Relaxed structures from a DFT study of interstitial H near the interface of Al2O3 on Al0.25Ga0.75N(0001)

They can include metastable forms and reference structures, such as a clean host or a free molecule. Learned potentials proposed many of the starting structures, and made any amorphous part.

A periodic cell (Al71Ga56H5N75O79, charge -1), relaxed in r2SCAN:
286
Lattice="11.4785 0 0 -0.4415 11.47 0 -0.3357 -0.4538 23.5157" pbc="T T T"
N 3.479 0.853 0.022
N 5.554 3.151 0.047
N 2.509 3.978 0.113
N 10.923 4.779 0.107
N 7.818 5.473 0.072
N 0.788 10.065 0.06
N 0.342 1.663 0.185
N 8.707 2.379 0.155
N 4.692 6.267 0.201
N 6.906 8.572 0.191
N 6.521 0.145 0.314
N 1.72 7.062 0.274
N 10.02 7.823 0.342
N 3.938 9.306 0.257
N 9.095 10.902 0.331
Al 5.156 1.432 0.73
Ga 2.171 2.157 0.709
Ga 10.463 2.99 0.738
Ga 7.33 3.697 0.686
Ga 4.297 4.445 0.76
Ga 1.2 5.234 0.788
Ga 9.55 5.979 0.808
Ga 6.516 6.743 0.778
Al 3.473 7.553 0.84
Ga 0.34 8.332 0.847
Ga 2.552 10.597 0.758
Ga 10.943 11.32 0.79
Al 8.267 0.701 0.876
Ga 8.649 9.075 0.903
Al 5.652 9.819 0.857
N 5.161 1.381 2.672
N 2.146 2.157 2.688
N 10.508 2.958 2.693
N 7.385 3.714 2.682
N 4.305 4.479 2.719
N 1.23 5.293 2.744
N 6.51 6.787 2.732
N 3.391 7.549 2.725
N 5.65 9.885 2.743
N 2.544 10.658 2.719
N 10.941 11.363 2.734
N 8.227 0.673 2.752
N 9.601 6.001 2.761
N 0.387 8.298 2.787
N 8.714 9.083 2.817
Al 6.493 0.176 3.338
Al 3.433 0.923 3.332
Ga 0.361 1.688 3.341
Ga 8.726 2.465 3.339
Ga 5.625 3.183 3.315
Ga 2.539 3.964 3.331
Ga 7.82 5.491 3.349
Ga 4.74 6.271 3.347
Ga 3.859 9.354 3.342
Ga 10.944 4.735 3.366
Al 1.677 7.035 3.36
Ga 10.062 7.797 3.368
Ga 6.939 8.571 3.395
Ga 0.8 10.11 3.386
Ga 9.157 10.89 3.378
N 6.52 0.181 5.236
N 3.404 0.9 5.25
N 0.319 1.721 5.298
N 8.784 2.473 5.293
N 5.642 3.213 5.271
N 2.548 3.974 5.281
N 10.935 4.702 5.324
N 7.811 5.541 5.299
N 4.794 6.311 5.302
N 1.674 7.036 5.252
N 10.041 7.842 5.316
N 6.986 8.563 5.34
N 3.838 9.387 5.291
N 0.83 10.135 5.33
N 9.176 10.85 5.325
Ga 8.287 0.682 5.921
Ga 5.174 1.431 5.901
Ga 2.1 2.199 5.947
Al 10.505 2.952 5.925
Ga 7.416 3.726 5.9
Ga 4.319 4.505 5.892
Ga 1.236 5.259 5.931
Ga 9.612 6.025 5.895
Al 6.53 6.806 5.892
Ga 3.433 7.582 5.913
Ga 0.364 8.331 5.91
Al 8.736 9.097 5.893
Ga 5.631 9.87 5.907
Al 2.556 10.637 5.921
Ga -0.087 -0.077 5.955
N 5.165 1.457 7.849
N 10.504 2.899 7.823
N 7.449 3.695 7.846
N 4.28 4.502 7.833
N 9.641 6.023 7.833
N 6.545 6.816 7.773
N 0.389 8.336 7.848
N 8.761 9.129 7.773
N 5.593 9.886 7.85
N 2.587 10.624 7.82
N -0.046 -0.035 7.913
N 8.294 0.715 7.878
N 2.067 2.254 7.928
N 1.283 5.246 7.892
N 3.45 7.635 7.861
Ga 5.642 3.245 8.442
Ga 10.953 4.709 8.442
Ga 7.851 5.519 8.415
Ga 4.772 6.309 8.412
Ga 10.082 7.842 8.418
Ga 6.987 8.632 8.406
Ga 6.508 0.203 8.497
Ga 3.4 0.941 8.519
Al 0.337 1.71 8.541
Al 8.762 2.458 8.461
Al 2.581 4 8.504
Ga 1.699 7.065 8.512
Al 3.87 9.388 8.476
Ga 0.829 10.113 8.524
Ga 9.204 10.893 8.499
N 8.792 2.481 10.347
N 4.802 6.291 10.325
N 10.106 7.843 10.326
N 6.98 8.717 10.324
N 5.626 3.283 10.373
N 2.659 4.039 10.43
N 10.939 4.674 10.374
N 7.846 5.529 10.356
N 3.883 9.431 10.375
N 9.232 10.898 10.447
N 6.467 0.219 10.453
N 3.364 0.925 10.488
N 0.311 1.722 10.488
N 1.724 7.065 10.484
N 0.881 10.092 10.485
Ga 7.426 3.727 10.936
Ga 9.638 6.036 10.866
Ga 6.556 6.877 10.896
Ga 5.129 1.53 11.036
Al 4.417 4.581 11.007
Ga 1.238 5.257 10.98
Ga 3.534 7.608 11.018
Ga 8.777 9.109 11.02
Al 5.642 9.906 10.963
Ga -0.033 -0.128 11.146
Ga 8.292 0.697 11.061
Ga 2.082 2.284 11.087
Al 10.464 2.964 11.075
Ga 0.362 8.308 11.108
Al 2.584 10.625 11.12
H 8.287 0.674 12.591
O 6.816 7.323 12.63
O 9.607 6.287 12.667
O 5.489 9.848 12.708
O 4.712 2.03 12.836
O 7.341 3.381 12.777
O 4.799 4.742 12.752
O 0.813 5.199 12.768
O 4.054 7.463 12.778
O 9.121 8.966 12.848
O 10.359 2.995 12.907
O 2.684 10.775 12.921
O 1.848 2.578 12.987
O 0.197 8.058 12.999
O -0.172 10.872 12.963
Al -0.322 6.427 13.548
Al 8.383 7.446 13.52
Al 5.676 3.361 13.649
Al 5.555 8.202 13.672
Al 8.733 2.854 13.807
Al 0.456 3.71 13.761
Al 4.101 6.025 13.835
Al 10.667 9.377 13.841
Al 4.276 10.594 13.779
Al 3.284 2.218 13.976
Al 1.642 -0.226 14.226
H 7.927 5.982 14.18
O 8.673 1.235 14.607
O 10.856 5.081 14.692
O 2.664 5.869 14.72
O 7.13 8.462 14.749
O 5.499 0.33 14.793
O 4.402 9.201 14.841
O 4.162 3.477 14.87
O 5.374 6.69 14.85
O 3.032 0.779 15.015
O 9.831 7.374 14.983
O 0.431 0.85 15.061
O 6.601 2.807 15.103
O 0.818 9.738 15.124
O 9.561 10.197 15.094
O 8.795 3.824 15.245
Al 10.176 0.467 15.254
Al 9.077 5.55 15.264
Al 7.012 1.008 15.4
O 0.945 3.365 15.47
Al 8.094 9.523 15.797
Al 6.617 7.205 16.078
Al 4.468 0.738 16.327
Al 2.36 6.314 16.325
Al 7.299 3.916 16.412
Al -0.041 4.721 16.383
O 7.48 5.714 16.367
O 7.275 10.952 16.365
Al 4.088 8.982 16.516
Al 0.572 1.925 16.575
Al 4.188 3.819 16.605
O 2.567 8.077 16.683
Al 1.066 9.109 16.745
O 10.311 1.279 16.787
O 0.72 6.223 16.781
Al 9.825 7.434 16.934
O 8.185 8.199 16.949
O 6.132 1.261 17.021
O 9.828 5.618 16.965
O 3.754 2.204 17.174
O 5.368 7.925 17.23
O -0.58 8.785 17.313
O 3.93 10.617 17.256
O 5.753 4.166 17.358
O 3.159 5.077 17.372
O -0.198 3.393 17.6
O 8.432 3.596 17.815
Al 7.154 0.209 17.898
O 1.48 1.286 18.033
Al 9.597 2.322 17.988
O 1.607 9.775 18.383
O 8.478 1.01 18.64
Al 8.979 5.196 18.571
Al 3.24 2.184 18.86
O 9.754 7.161 18.895
Al 5.066 7.528 18.937
Al 10.263 9.152 18.976
Al 1.502 -0.132 19.113
Al 5.808 4.474 19.127
O 5.875 10.641 19.06
Al 2.864 5.196 19.244
Al 4.049 10.513 19.177
O -0.648 10.873 19.188
O 2.07 3.539 19.291
O 4.605 5.88 19.338
O 3.738 8.669 19.267
O 8.671 9.972 19.258
Al 0.234 3.324 19.379
O 1.623 6.529 19.368
O 3.384 0.474 19.489
O 10.527 2.008 19.514
Al 1.933 8.329 19.536
Al 9.826 0.325 19.58
O 4.734 3.112 19.622
O 10.573 4.816 19.563
O 7.453 5.106 19.612
Al -0.213 6.555 19.737
Al 7.082 9.564 19.73
O 6.486 7.964 19.815
O 0.119 8.428 19.995
O 1.562 -0.386 21.032
O 2.989 5.026 21.191
O 3.974 10.488 21.194
O 9.263 0.491 21.304
O 6.678 1.936 21.251
O 0.492 3.482 21.251
O 5.75 4.63 21.439
O 2.046 8.54 21.361
Al 3.165 0.326 21.547
O 3.351 2.148 21.465
Al 5.185 2.79 21.455
O 8.884 3.734 21.484
Al 7.546 5.015 21.523
O 10.803 6.278 21.495
O 7.191 9.648 21.505
O 7.998 6.81 21.62
O 4.81 7.522 21.611
O 9.989 9.165 21.646
Al 0.457 9.474 21.623
Al 2.2 3.52 21.733
Al 10.543 4.448 21.694
Al 8.304 2.002 21.773
Al 4.431 5.78 21.843
Al 6.602 7.958 21.759
Al 3.663 8.888 21.906
Al 9.601 7.438 22.033
Al 8.712 10.358 22.027
H 0.002 1.192 22.679
H 6.21 -0.323 22.803
H 1.354 6.634 22.769

A periodic cell (Al71Ga56H5N75O79, charge -1), relaxed in r2SCAN:
286
Lattice="11.4785 0 0 -0.4415 11.47 0 -0.3357 -0.4538 23.5157" pbc="T T T"
N 3.489 0.887 0.011
N 5.575 3.177 0.039
N 8.719 2.399 0.144
N 2.527 4.001 0.111
N 10.944 4.797 0.1
N 7.841 5.495 0.064
N 0.799 10.091 0.06
N 0.352 1.684 0.189
N 4.708 6.29 0.205
N 6.919 8.593 0.183
N 3.947 9.327 0.249
N 6.532 0.163 0.31
N 1.731 7.082 0.272
N 10.036 7.845 0.322
N 9.111 10.924 0.32
Al 5.171 1.459 0.72
Ga 2.178 2.181 0.711
Ga 10.47 3.01 0.737
Ga 7.344 3.721 0.679
Ga 4.318 4.463 0.76
Ga 1.214 5.253 0.791
Ga 9.566 6 0.801
Ga 6.537 6.762 0.776
Al 3.482 7.574 0.839
Ga 0.35 8.353 0.845
Ga 2.564 10.623 0.75
Ga 10.952 11.34 0.798
Al 8.279 0.72 0.871
Ga 8.664 9.095 0.892
Al 5.662 9.836 0.853
N 5.163 1.392 2.665
N 2.144 2.168 2.689
N 10.507 2.97 2.693
N 7.39 3.726 2.681
N 4.306 4.49 2.721
N 1.23 5.304 2.747
N 6.515 6.798 2.731
N 3.388 7.559 2.726
N 5.653 9.892 2.74
N 2.544 10.668 2.713
N 10.94 11.371 2.742
N 8.232 0.683 2.751
N 9.604 6.014 2.757
N 0.385 8.306 2.787
N 8.717 9.091 2.809
Al 6.495 0.183 3.333
Al 3.434 0.931 3.326
Ga 0.356 1.699 3.344
Ga 8.726 2.475 3.346
Ga 5.63 3.193 3.312
Ga 2.538 3.975 3.334
Ga 4.744 6.283 3.345
Ga 3.861 9.364 3.341
Ga 10.94 4.746 3.372
Ga 7.824 5.501 3.352
Al 1.673 7.044 3.366
Ga 10.06 7.806 3.377
Ga 6.944 8.579 3.4
Ga 0.8 10.115 3.39
Ga 9.155 10.892 3.386
N 6.513 0.177 5.231
N 3.395 0.894 5.241
N 0.301 1.721 5.3
N 8.774 2.475 5.304
N 5.636 3.214 5.269
N 2.531 3.975 5.286
N 10.915 4.704 5.33
N 7.802 5.544 5.304
N 4.787 6.315 5.301
N 1.655 7.035 5.263
N 10.025 7.837 5.328
N 6.981 8.561 5.349
N 3.831 9.386 5.291
N 0.817 10.125 5.335
N 9.163 10.836 5.338
Ga 8.276 0.679 5.92
Ga 5.167 1.428 5.891
Ga 2.087 2.186 5.934
Al 10.494 2.957 5.942
Ga 7.407 3.733 5.914
Ga 4.309 4.506 5.881
Ga 1.209 5.255 5.941
Ga 9.595 6.024 5.92
Al 6.522 6.805 5.906
Ga 3.419 7.579 5.909
Ga 0.338 8.325 5.934
Al 8.725 9.084 5.929
Ga 5.625 9.867 5.911
Al 2.543 10.631 5.92
Ga 11.38 -0.083 5.955
N 5.152 1.445 7.834
N 10.489 2.903 7.85
N 4.256 4.496 7.817
N 6.527 6.808 7.79
N 8.744 9.096 7.823
N 2.56 10.605 7.818
N -0.067 -0.052 7.91
N 8.277 0.704 7.874
N 2.046 2.219 7.904
N 7.432 3.7 7.863
N 1.234 5.227 7.91
N 9.605 6.011 7.86
N 3.423 7.622 7.857
N 0.339 8.312 7.88
N 5.577 9.873 7.854
Ga 5.617 3.234 8.432
Ga 4.751 6.3 8.409
Ga 6.953 8.618 8.448
Ga 6.492 0.194 8.498
Ga 3.393 0.923 8.508
Al 0.319 1.687 8.541
Al 8.74 2.446 8.463
Al 2.551 3.964 8.454
Ga 10.892 4.717 8.508
Ga 7.828 5.524 8.478
Ga 1.672 7.049 8.507
Ga 10.049 7.791 8.51
Al 3.849 9.375 8.467
Ga 0.799 10.094 8.532
Ga 9.186 10.884 8.501
N 8.767 2.459 10.34
N 2.612 3.966 10.345
N 4.76 6.279 10.321
N 6.45 0.21 10.447
N 5.585 3.277 10.354
N 7.798 5.54 10.426
N 6.928 8.701 10.381
N 3.849 9.409 10.357
N 9.21 10.883 10.441
N 3.37 0.892 10.471
N 0.289 1.679 10.488
N 10.855 4.695 10.477
N 1.689 7.021 10.478
N 10.055 7.759 10.454
N 0.84 10.043 10.493
Ga 7.386 3.708 10.922
Al 4.331 4.552 10.949
Ga 1.22 5.19 10.887
Ga 6.486 6.867 10.98
Ga 3.495 7.593 10.987
Ga 8.742 9.111 11.006
Al 5.582 9.921 10.995
Ga 8.265 0.682 11.07
Ga 5.13 1.529 11.055
Ga 2.076 2.221 11.052
Al 10.439 2.925 11.062
Ga 0.338 8.252 11.146
Al 2.549 10.598 11.093
Ga -0.067 -0.187 11.191
Ga 9.525 6.013 11.188
H 8.278 0.624 12.599
O 7.344 3.324 12.721
O 4.521 4.711 12.682
O 1.143 4.966 12.711
O 6.583 7.381 12.743
O 5.311 9.958 12.73
O 3.901 7.492 12.779
O 9.08 8.977 12.825
O 4.796 2.003 12.861
O 10.403 2.966 12.881
O 2.57 10.772 12.873
O 1.88 2.389 12.974
O 8.997 6.152 13.019
O 0.26 7.864 13.04
O -0.243 10.729 12.999
Al 8.146 7.683 13.566
Al 0.524 3.529 13.651
Al 5.733 3.518 13.726
Al 5.296 8.363 13.708
Al 8.707 2.839 13.79
Al 4.099 6.029 13.805
Al 0.892 6.362 13.776
Al 4.135 10.816 13.848
Al 3.362 2.131 13.936
Al 10.593 9.172 13.963
Al 1.172 11.125 14.173
H 6.073 4.893 14.477
O 8.779 1.236 14.595
O -0.337 5.404 14.613
O 2.47 6.151 14.631
Al 9.368 5.752 14.802
O 6.998 8.63 14.766
O 5.616 0.356 14.859
O 3.188 0.614 14.931
O 4.113 3.43 14.869
O 4.201 9.364 14.855
O 9.004 4.026 15.013
O 5.088 6.931 14.962
O 9.631 7.644 14.994
O 0.525 0.789 15.093
O 6.83 2.765 15.082
O 0.779 9.621 15.116
O 9.537 10.206 15.134
Al 10.245 0.455 15.245
O 0.847 3.359 15.389
Al 7.118 1.038 15.456
O 7.625 5.983 15.687
Al 8.058 9.59 15.852
Al 6.533 7.32 16.032
Al 7.444 4.182 16.084
Al -0.074 4.773 16.33
Al 4.569 0.747 16.359
Al 2.419 6.351 16.393
Al 4.052 9.044 16.538
O 7.333 11.041 16.456
Al 0.582 1.949 16.565
Al 4.342 3.827 16.566
O 2.558 8.097 16.744
O 10.343 1.304 16.773
O 9.831 5.72 16.846
Al 1.02 9.09 16.771
O 0.814 6.15 16.878
Al 9.648 7.495 16.91
O 8.027 8.266 17.022
O 6.157 1.329 17.076
O 3.813 2.235 17.141
O 5.922 4.385 17.198
O 3.29 5.099 17.288
O 5.344 8.009 17.258
O 10.839 8.772 17.31
O 3.964 10.658 17.317
O -0.172 3.435 17.553
O 8.497 3.728 17.614
Al 9.612 2.408 17.931
Al 7.176 0.307 17.968
O 1.525 1.336 18.019
O 1.586 9.801 18.366
Al 9.078 5.243 18.521
O 8.501 1.135 18.667
Al 3.263 2.223 18.811
O 9.721 7.145 18.887
Al 5.896 4.532 19.002
Al 5.073 7.587 18.956
Al 10.281 9.208 18.973
Al 1.532 -0.09 19.101
O 5.915 10.705 19.11
O 2.116 3.596 19.222
Al 2.932 5.225 19.226
O 8.696 10.04 19.239
Al 4.096 10.568 19.214
O -0.622 10.928 19.173
Al 0.285 3.376 19.33
O 4.661 5.916 19.29
O 3.75 8.728 19.305
O 1.687 6.563 19.372
O 3.405 0.519 19.489
O 10.566 2.078 19.471
O 4.796 3.189 19.526
O 10.633 4.849 19.509
Al 1.951 8.365 19.532
Al 9.864 0.408 19.561
O 7.523 5.114 19.558
Al -0.185 6.582 19.693
Al 7.121 9.591 19.716
O 6.508 7.999 19.816
O 0.126 8.44 19.963
O 1.582 -0.348 21.023
O 6.706 1.981 21.219
O 0.544 3.529 21.217
O 3.046 5.044 21.171
O 3.993 10.533 21.206
O 9.305 0.536 21.293
O 3.404 2.205 21.427
Al 5.223 2.854 21.397
O 5.79 4.673 21.435
O 2.047 8.583 21.357
Al 3.185 0.375 21.541
O 8.923 3.764 21.465
Al 7.582 5.043 21.491
O 10.823 6.294 21.463
O 7.233 9.672 21.495
O 8.018 6.834 21.604
O 4.825 7.551 21.6
O 10.019 9.195 21.626
Al 0.472 9.513 21.624
Al 2.238 3.559 21.738
Al 10.584 4.469 21.688
Al 8.328 2.035 21.761
Al 6.625 7.988 21.752
Al 4.469 5.807 21.852
Al 3.673 8.918 21.895
Al 9.626 7.458 22.009
Al 8.745 10.397 22.013
H 0.01 1.206 22.683
H 6.221 -0.309 22.8
H 1.36 6.653 22.766

A periodic cell (Al71Ga56H5N75O79, charge +1), relaxed in r2SCAN:
286
Lattice="11.4785 0 0 -0.4415 11.47 0 -0.3357 -0.4538 23.5157" pbc="T T T"
N 3.488 0.887 0.018
N 5.574 3.179 0.041
N 2.525 4.001 0.127
N 10.944 4.796 0.12
N 7.838 5.496 0.068
N 0.798 10.092 0.063
N 0.352 1.683 0.2
N 8.718 2.399 0.153
N 4.707 6.292 0.206
N 6.915 8.593 0.187
N 6.531 0.164 0.319
N 1.73 7.082 0.28
N 10.036 7.844 0.327
N 3.942 9.329 0.258
N 9.11 10.921 0.334
Al 5.171 1.459 0.729
Ga 2.177 2.179 0.726
Ga 7.345 3.721 0.69
Ga 10.47 3.005 0.751
Ga 4.319 4.465 0.77
Ga 1.216 5.255 0.809
Ga 9.565 6.001 0.813
Ga 6.535 6.763 0.784
Al 3.481 7.573 0.85
Ga 2.56 10.625 0.763
Ga 10.953 11.34 0.809
Al 8.278 0.72 0.884
Ga 0.35 8.353 0.853
Ga 8.661 9.091 0.903
Al 5.66 9.836 0.863
N 5.167 1.391 2.675
N 2.149 2.167 2.702
N 10.511 2.968 2.706
N 7.394 3.725 2.692
N 4.311 4.489 2.731
N 6.518 6.798 2.742
N 3.393 7.558 2.739
N 2.548 10.667 2.725
N 8.235 0.681 2.764
N 1.235 5.303 2.761
N 9.606 6.013 2.769
N 0.389 8.305 2.796
N 8.718 9.089 2.821
N 5.656 9.891 2.751
N 10.944 11.37 2.754
Al 6.498 0.182 3.342
Al 3.439 0.931 3.337
Ga 5.634 3.191 3.319
Ga 2.543 3.974 3.341
Ga 3.865 9.364 3.349
Ga 0.361 1.697 3.353
Ga 8.731 2.473 3.353
Ga 10.946 4.744 3.378
Ga 7.827 5.501 3.36
Ga 4.748 6.282 3.355
Al 1.677 7.043 3.375
Ga 10.064 7.806 3.382
Ga 6.947 8.578 3.409
Ga 0.804 10.114 3.396
Ga 9.159 10.89 3.393
N 6.519 0.174 5.247
N 3.404 0.893 5.258
N 0.313 1.719 5.315
N 8.784 2.471 5.316
N 5.644 3.208 5.282
N 2.542 3.973 5.298
N 10.928 4.701 5.342
N 7.81 5.541 5.32
N 4.795 6.312 5.319
N 1.663 7.032 5.276
N 10.033 7.837 5.338
N 3.84 9.385 5.305
N 0.826 10.123 5.346
N 6.987 8.559 5.367
N 9.17 10.835 5.351
Ga 8.284 0.676 5.923
Ga 5.175 1.424 5.901
Ga 2.098 2.188 5.941
Al 10.505 2.954 5.944
Ga 7.415 3.725 5.909
Ga 4.318 4.5 5.883
Ga 1.223 5.251 5.947
Ga 9.61 6.022 5.912
Al 6.531 6.803 5.913
Ga 3.426 7.58 5.91
Ga 0.347 8.324 5.933
Al 8.734 9.083 5.931
Ga 5.632 9.865 5.917
Al 2.551 10.63 5.925
Ga 11.389 -0.085 5.956
N 4.274 4.487 7.831
N 6.538 6.804 7.815
N 8.753 9.093 7.838
N 2.571 10.603 7.83
N -0.054 -0.054 7.92
N 8.286 0.7 7.889
N 5.164 1.438 7.859
N 2.063 2.225 7.926
N 10.503 2.901 7.86
N 7.443 3.688 7.869
N 1.258 5.221 7.931
N 9.629 6.006 7.861
N 3.432 7.622 7.869
N 0.35 8.312 7.887
N 5.589 9.87 7.879
Ga 5.633 3.228 8.432
Ga 7.858 5.503 8.441
Ga 4.746 6.291 8.39
Ga 6.967 8.622 8.438
Ga 6.505 0.19 8.508
Ga 3.398 0.918 8.509
Al 0.337 1.686 8.536
Al 8.756 2.44 8.458
Al 2.578 3.964 8.478
Ga 10.917 4.713 8.501
Ga 1.68 7.049 8.502
Ga 10.064 7.786 8.499
Al 3.856 9.374 8.474
Ga 0.81 10.092 8.53
Ga 9.2 10.885 8.494
N 8.787 2.458 10.347
N 4.765 6.276 10.322
N 5.613 3.264 10.376
N 2.667 3.98 10.398
N 7.832 5.517 10.403
N 6.942 8.684 10.417
N 3.857 9.408 10.379
N 9.218 10.882 10.445
N 6.462 0.195 10.484
N 3.371 0.887 10.486
N 0.311 1.681 10.489
N 10.888 4.692 10.483
N 1.699 7.027 10.484
N 10.068 7.751 10.454
N 0.852 10.043 10.501
Ga 6.519 6.849 10.807
Ga 7.415 3.695 10.908
Ga 1.246 5.198 10.893
Ga 5.122 1.512 11.03
Al 10.469 2.925 11.042
Al 4.399 4.557 10.978
Ga 3.493 7.593 10.978
Ga 8.774 9.107 10.99
Al 5.586 9.904 11.004
Ga 8.287 0.679 11.067
Ga 2.089 2.228 11.064
Ga 0.348 8.256 11.139
Al 2.551 10.598 11.111
Ga -0.052 -0.177 11.172
Ga 9.556 6 11.166
H 8.327 0.7 12.602
O 4.822 4.801 12.741
O 1.196 5.005 12.731
O 6.62 7.149 12.733
O 7.35 3.374 12.754
O 3.883 7.438 12.788
O 9.078 8.971 12.817
O 5.334 9.845 12.754
O 4.723 2.046 12.856
O 10.417 2.975 12.869
O 2.598 10.78 12.91
O 1.866 2.432 12.987
O 9.009 6.099 13.011
O -0.234 10.747 12.982
H 6.447 6.271 13.118
O 0.234 7.886 13.051
Al 5.704 3.379 13.623
Al 8.277 7.656 13.622
Al 8.779 2.83 13.735
Al 0.517 3.576 13.674
Al 3.944 5.978 13.83
Al 0.826 6.382 13.791
Al 5.235 8.296 13.764
Al 4.159 10.737 13.844
Al 10.617 9.233 13.941
Al 3.307 2.201 13.995
Al 1.149 11.184 14.184
O 8.683 1.271 14.626
O -0.364 5.328 14.586
O 2.385 6.191 14.683
O 6.971 8.531 14.703
O 5.549 0.394 14.812
O 4.115 3.624 14.818
Al 9.338 5.665 14.813
O 5.121 6.755 14.879
O 4.212 9.31 14.901
O 3.103 0.711 14.989
O 9.607 7.585 14.986
O 0.435 0.811 15.057
O 6.656 2.905 15.092
O 9.019 3.921 15.053
O 0.745 9.67 15.114
O 9.47 10.188 15.106
Al 10.165 0.444 15.264
Al 7.044 1.08 15.441
O 0.879 3.357 15.405
O 7.505 5.832 15.46
Al 7.995 9.538 15.832
Al 6.518 7.218 16.019
Al 7.488 4.123 16.18
Al -0.115 4.731 16.333
Al 4.515 0.767 16.36
O 7.254 10.994 16.409
Al 2.318 6.369 16.455
Al 0.554 1.93 16.557
Al 4.339 3.897 16.58
Al 4.005 9.042 16.605
O 2.487 8.117 16.742
O 10.309 1.275 16.785
O 9.718 5.677 16.789
Al 0.971 9.143 16.775
O 0.693 6.162 16.879
Al 9.653 7.462 16.922
O 7.97 8.14 16.945
O 6.154 1.339 17.039
O 3.819 2.292 17.109
O 5.925 4.453 17.218
O 5.297 7.931 17.205
O 3.251 5.135 17.29
O 10.785 8.799 17.288
O 3.946 10.682 17.306
O -0.213 3.406 17.545
O 8.476 3.696 17.663
Al 7.16 0.285 17.939
O 1.519 1.327 17.983
Al 9.605 2.383 17.953
O 1.555 9.823 18.36
Al 9.067 5.24 18.558
O 8.482 1.108 18.65
Al 3.263 2.245 18.798
O 9.716 7.106 18.835
Al 5.062 7.583 18.944
Al 10.274 9.228 18.973
Al 1.518 -0.07 19.108
Al 5.882 4.551 19.056
O 5.895 10.708 19.094
O 2.097 3.598 19.199
O 3.735 8.74 19.229
O 8.67 10.019 19.189
Al 4.08 10.585 19.232
O -0.639 10.936 19.185
Al 0.27 3.371 19.339
Al 2.918 5.224 19.257
O 4.64 5.922 19.301
O 1.682 6.567 19.347
O 3.395 0.541 19.471
O 10.552 2.067 19.482
O 4.778 3.195 19.516
O 10.637 4.846 19.477
Al 1.936 8.373 19.517
Al 9.839 0.399 19.57
O 7.521 5.125 19.57
Al -0.191 6.574 19.684
Al 7.103 9.606 19.73
O 6.492 8.012 19.797
O 0.107 8.427 19.937
O 1.576 -0.338 21.021
O 6.703 1.994 21.213
O 0.539 3.535 21.217
O 3.032 5.042 21.176
O 3.972 10.529 21.188
O 9.281 0.524 21.292
O 2.04 8.592 21.335
O 3.397 2.211 21.432
Al 5.216 2.852 21.42
O 5.781 4.678 21.415
O 10.804 6.286 21.448
O 8.925 3.767 21.47
Al 7.581 5.046 21.516
O 7.229 9.673 21.497
Al 3.174 0.384 21.557
O 8.009 6.843 21.601
O 4.81 7.561 21.588
O 10.014 9.198 21.615
Al 0.466 9.523 21.631
Al 10.582 4.465 21.724
Al 8.32 2.037 21.772
Al 2.229 3.558 21.763
Al 6.615 7.99 21.758
Al 4.458 5.814 21.856
Al 3.658 8.922 21.912
Al 9.62 7.459 22.017
Al 8.74 10.394 22.034
H 0.012 1.205 22.693
H 6.226 -0.308 22.808
H 1.361 6.648 22.775
